Relaxed structures from a DFT study of HCN adsorbed on Ru(0001) precovered with 7.9 F per nm²

They can include metastable forms and reference structures, such as a clean host or a free molecule. Learned potentials proposed many of the starting structures, and made any amorphous part.

A slab (CF8HNRu64), relaxed in rev-vdW-DF2 with the first 32 atoms held:
75
Lattice="10.8425 0 0 -5.4212 9.3898 0 0 0 22.5" pbc="T T F"
Ru 0 1.565 6
Ru 2.711 1.565 6
Ru 5.421 1.565 6
Ru 8.132 1.565 6
Ru -1.355 3.912 6
Ru 1.355 3.912 6
Ru 4.066 3.912 6
Ru 6.777 3.912 6
Ru -2.711 6.26 6
Ru 0 6.26 6
Ru 2.711 6.26 6
Ru 5.421 6.26 6
Ru -4.066 8.607 6
Ru -1.355 8.607 6
Ru 1.355 8.607 6
Ru 4.066 8.607 6
Ru 1.355 0.783 8.138
Ru 4.066 0.783 8.138
Ru 6.777 0.783 8.138
Ru 9.487 0.783 8.138
Ru 0 3.13 8.138
Ru 2.711 3.13 8.138
Ru 5.421 3.13 8.138
Ru 8.132 3.13 8.138
Ru -1.355 5.477 8.138
Ru 1.355 5.477 8.138
Ru 4.066 5.477 8.138
Ru 6.777 5.477 8.138
Ru -2.711 7.825 8.138
Ru 0 7.825 8.138
Ru 2.711 7.825 8.138
Ru 5.421 7.825 8.138
Ru 8.131 1.549 10.262
Ru 0.004 1.56 10.253
Ru 2.71 1.563 10.264
Ru 5.436 1.561 10.276
Ru -1.341 3.917 10.265
Ru 1.349 3.909 10.304
Ru 4.073 3.926 10.265
Ru 6.783 3.911 10.297
Ru 2.718 6.247 10.263
Ru -2.704 6.269 10.275
Ru 0.006 6.257 10.273
Ru 5.406 6.263 10.26
Ru -4.065 8.603 10.268
Ru -1.356 8.597 10.313
Ru 1.351 8.603 10.277
Ru 4.059 8.602 10.301
Ru 1.35 0.8 12.317
Ru 4.066 0.819 12.313
Ru 6.791 0.777 12.342
Ru 9.502 0.819 12.306
Ru -0.021 3.089 12.323
Ru 2.748 3.12 12.3
Ru 5.377 3.117 12.329
Ru 8.133 3.085 12.345
Ru 1.333 5.494 12.315
Ru 4.053 5.484 12.342
Ru 6.732 5.475 12.342
Ru 2.676 7.791 12.309
Ru 5.462 7.808 12.31
Ru -1.358 5.447 12.382
Ru -2.775 7.828 12.369
Ru 0.03 7.772 12.352
N -2.584 4.772 13.838
F -1.331 8.587 13.878
F -1.088 2.167 13.993
F 4.072 2.483 13.961
C 7.155 4.122 13.988
F 1.404 6.983 13.962
F -4.19 7.376 14.009
F 1.436 0.851 14.225
F 6.75 0.754 14.261
F 4.005 5.474 14.262
H 6.646 3.818 14.911

A slab (CF8HNRu64), relaxed in rev-vdW-DF2 with the first 32 atoms held:
75
Lattice="10.8425 0 0 -5.4212 9.3898 0 0 0 22.5" pbc="T T F"
Ru 0 1.565 6
Ru 2.711 1.565 6
Ru 5.421 1.565 6
Ru 8.132 1.565 6
Ru -1.355 3.912 6
Ru 1.355 3.912 6
Ru 4.066 3.912 6
Ru 6.777 3.912 6
Ru -2.711 6.26 6
Ru 0 6.26 6
Ru 2.711 6.26 6
Ru 5.421 6.26 6
Ru -4.066 8.607 6
Ru -1.355 8.607 6
Ru 1.355 8.607 6
Ru 4.066 8.607 6
Ru 1.355 0.783 8.138
Ru 4.066 0.783 8.138
Ru 6.777 0.783 8.138
Ru 9.487 0.783 8.138
Ru 0 3.13 8.138
Ru 2.711 3.13 8.138
Ru 5.421 3.13 8.138
Ru 8.132 3.13 8.138
Ru -1.355 5.477 8.138
Ru 1.355 5.477 8.138
Ru 4.066 5.477 8.138
Ru 6.777 5.477 8.138
Ru -2.711 7.825 8.138
Ru 0 7.825 8.138
Ru 2.711 7.825 8.138
Ru 5.421 7.825 8.138
Ru -0.007 1.566 10.306
Ru 2.71 1.573 10.261
Ru 5.423 1.558 10.293
Ru 8.139 1.576 10.257
Ru -1.354 3.903 10.291
Ru 1.365 3.905 10.258
Ru 4.059 3.913 10.272
Ru 6.785 3.921 10.287
Ru -2.713 6.25 10.317
Ru 0.018 6.272 10.259
Ru 2.706 6.264 10.293
Ru 5.407 6.264 10.252
Ru -4.062 8.596 10.272
Ru -1.348 8.596 10.277
Ru 1.359 8.61 10.274
Ru 4.073 8.607 10.258
Ru 1.395 0.762 12.307
Ru 4.013 0.754 12.304
Ru 6.796 0.799 12.304
Ru 9.456 0.778 12.318
Ru 2.723 3.123 12.327
Ru 5.417 3.1 12.305
Ru 0.029 3.157 12.335
Ru 1.327 5.434 12.311
Ru -1.269 5.451 12.335
Ru 4.095 5.469 12.31
Ru 0.033 7.837 12.336
Ru 2.728 7.874 12.31
Ru 5.407 7.86 12.326
Ru 8.108 3.164 12.421
Ru 6.652 5.458 12.405
Ru -2.71 7.853 12.36
N -2.654 6.186 13.679
C -2.71 4.881 13.906
F 2.724 0.159 13.964
F 6.75 2.376 13.988
F 0.377 4.491 14.017
F 5.193 5.142 14.047
F 2.89 9.304 13.962
F 2.837 3.062 14.236
F 5.438 7.968 14.233
F 0.074 7.855 14.252
H 8.043 4.449 14.915

A slab (CF8HNRu64), relaxed in rev-vdW-DF2 with the first 32 atoms held:
75
Lattice="10.8425 0 0 -5.4212 9.3898 0 0 0 22.5" pbc="T T F"
Ru 0 1.565 6
Ru 2.711 1.565 6
Ru 5.421 1.565 6
Ru 8.132 1.565 6
Ru -1.355 3.912 6
Ru 1.355 3.912 6
Ru 4.066 3.912 6
Ru 6.777 3.912 6
Ru -2.711 6.26 6
Ru 0 6.26 6
Ru 2.711 6.26 6
Ru 5.421 6.26 6
Ru -4.066 8.607 6
Ru -1.355 8.607 6
Ru 1.355 8.607 6
Ru 4.066 8.607 6
Ru 1.355 0.783 8.138
Ru 4.066 0.783 8.138
Ru 6.777 0.783 8.138
Ru 9.487 0.783 8.138
Ru 0 3.13 8.138
Ru 2.711 3.13 8.138
Ru 5.421 3.13 8.138
Ru 8.132 3.13 8.138
Ru -1.355 5.477 8.138
Ru 1.355 5.477 8.138
Ru 4.066 5.477 8.138
Ru 6.777 5.477 8.138
Ru -2.711 7.825 8.138
Ru 0 7.825 8.138
Ru 2.711 7.825 8.138
Ru 5.421 7.825 8.138
Ru 8.135 1.546 10.269
Ru -0.003 1.56 10.271
Ru 2.71 1.566 10.285
Ru 5.439 1.566 10.257
Ru -1.343 3.906 10.275
Ru 1.344 3.91 10.317
Ru 4.067 3.916 10.272
Ru 6.783 3.908 10.288
Ru -2.694 6.262 10.264
Ru 0.003 6.256 10.284
Ru 2.707 6.252 10.272
Ru 5.41 6.266 10.256
Ru -4.065 8.608 10.256
Ru -1.36 8.596 10.298
Ru 1.36 8.61 10.258
Ru 4.059 8.599 10.3
Ru 1.362 0.774 12.321
Ru 4.089 0.778 12.291
Ru 6.73 0.752 12.323
Ru 9.472 0.807 12.322
Ru 2.769 3.121 12.348
Ru 5.372 3.11 12.328
Ru 8.093 3.086 12.349
Ru 1.338 5.523 12.349
Ru 4.075 5.503 12.332
Ru 6.741 5.479 12.324
Ru -2.774 7.816 12.325
Ru 0 7.81 12.308
Ru 2.664 7.803 12.315
Ru 5.464 7.82 12.311
Ru -0.051 3.062 12.37
Ru -1.389 5.481 12.38
F 1.348 3.897 13.869
N -2.573 4.779 13.852
F 5.643 0.214 14.004
F -1.127 2.058 14.022
F 4.174 2.641 13.999
C 7.162 4.14 14.002
F 1.507 7.045 13.977
F -4.064 7.423 14.002
F 1.453 0.831 14.228
F 4.069 5.53 14.248
H 6.615 3.896 14.92

A slab (CF8HNRu64), relaxed in rev-vdW-DF2 with the first 32 atoms held:
75
Lattice="10.8425 0 0 -5.4212 9.3898 0 0 0 22.5" pbc="T T F"
Ru 0 1.565 6
Ru 2.711 1.565 6
Ru 5.421 1.565 6
Ru 8.132 1.565 6
Ru -1.355 3.912 6
Ru 1.355 3.912 6
Ru 4.066 3.912 6
Ru 6.777 3.912 6
Ru -2.711 6.26 6
Ru 0 6.26 6
Ru 2.711 6.26 6
Ru 5.421 6.26 6
Ru -4.066 8.607 6
Ru -1.355 8.607 6
Ru 1.355 8.607 6
Ru 4.066 8.607 6
Ru 1.355 0.783 8.138
Ru 4.066 0.783 8.138
Ru 6.777 0.783 8.138
Ru 9.487 0.783 8.138
Ru 0 3.13 8.138
Ru 2.711 3.13 8.138
Ru 5.421 3.13 8.138
Ru 8.132 3.13 8.138
Ru -1.355 5.477 8.138
Ru 1.355 5.477 8.138
Ru 4.066 5.477 8.138
Ru 6.777 5.477 8.138
Ru -2.711 7.825 8.138
Ru 0 7.825 8.138
Ru 2.711 7.825 8.138
Ru 5.421 7.825 8.138
Ru -0.003 1.559 10.256
Ru 2.726 1.559 10.275
Ru 5.416 1.565 10.271
Ru 8.146 1.56 10.258
Ru -1.35 3.915 10.299
Ru 1.368 3.925 10.274
Ru 4.065 3.919 10.33
Ru 6.772 3.915 10.283
Ru 5.432 6.248 10.277
Ru -2.709 6.252 10.263
Ru 0.014 6.252 10.264
Ru 2.703 6.252 10.252
Ru -4.055 8.605 10.298
Ru -1.35 8.611 10.262
Ru 1.356 8.607 10.297
Ru 4.07 8.618 10.255
Ru 4.079 0.73 12.341
Ru 1.339 0.812 12.309
Ru 6.791 0.817 12.301
Ru 9.481 0.781 12.323
Ru 0.033 3.093 12.313
Ru 8.109 3.104 12.307
Ru -1.337 5.509 12.301
Ru 1.354 5.484 12.349
Ru 6.821 5.499 12.346
Ru -2.669 7.802 12.301
Ru -0.021 7.796 12.297
Ru 2.747 7.818 12.297
Ru 5.402 7.832 12.296
Ru 2.653 3.072 12.382
Ru 5.46 3.122 12.408
Ru 4.109 5.57 12.399
F -1.313 7.02 13.932
F 1.08 2.169 13.982
F 6.906 2.274 13.969
N 3.82 3.325 13.961
C 4.56 4.361 14.029
F 4.067 7.169 13.959
F 4.141 0.49 14.241
F 9.425 0.744 14.235
F 1.345 5.541 14.265
F 7.031 5.651 14.264
H 5.08 4.774 14.907
